Relaxed structures from a DFT study of a 4-layer stack of H-MoTe2 in AbA BcB CaC BcB stacking; sites lettered from the bottom, anions in capitals

They can include metastable forms, forms that only their symmetry keeps from distorting, and reference structures, such as a clean host or a free molecule. Many lattices were held, and may come from another functional.

A free-standing sheet (4 Mo and 8 Te atoms), relaxed in r2SCAN+rVV10:
12
Lattice="3.0624 -1.7681 0 3.0624 1.7681 0 0 0 38" pbc="T T F"
Te 0 0 6.457
Mo 2.042 0 8.254
Te 0 0 10.054
Te 2.042 0 13.621
Mo 4.083 0 15.418
Te 2.042 0 17.219
Te 4.083 0 20.782
Mo 0 0 22.58
Te 4.083 0 24.379
Te 2.042 0 27.946
Mo 4.083 0 29.746
Te 2.042 0 31.543

A free-standing sheet (4 Mo and 8 Te atoms), relaxed in rev-vdW-DF2:
12
Lattice="3.0509 -1.7614 0 3.0509 1.7614 0 0 0 39" pbc="T T F"
Te 0 0 7.07
Mo 2.034 0 8.885
Te 0 0 10.704
Te 2.034 0 14.144
Mo 4.068 0 15.959
Te 2.034 0 17.779
Te 4.068 0 21.221
Mo 0 0 23.039
Te 4.068 0 24.856
Te 2.034 0 28.297
Mo 4.068 0 30.116
Te 2.034 0 31.931

A free-standing sheet (4 Mo and 8 Te atoms), relaxed in optB86b-vdW:
12
Lattice="3.047 -1.7592 0 3.047 1.7592 0 0 0 39" pbc="T T F"
Te 0 0 7.06
Mo 2.031 0 8.875
Te 0 0 10.696
Te 2.031 0 14.14
Mo 4.063 0 15.956
Te 2.031 0 17.777
Te 4.063 0 21.223
Mo 0 0 23.042
Te 4.063 0 24.86
Te 2.031 0 28.305
Mo 4.063 0 30.126
Te 2.031 0 31.941

A free-standing sheet (4 Mo and 8 Te atoms), relaxed in LDA:
12
Lattice="3.0005 -1.7324 0 3.0005 1.7324 0 0 0 39" pbc="T T F"
Te 0 0 7.289
Mo 2 0 9.087
Te 0 0 10.893
Te 2 0 14.224
Mo 4.001 0 16.024
Te 2 0 17.83
Te 4.001 0 21.17
Mo 0 0 22.973
Te 4.001 0 24.776
Te 2 0 28.108
Mo 4.001 0 29.913
Te 2 0 31.712
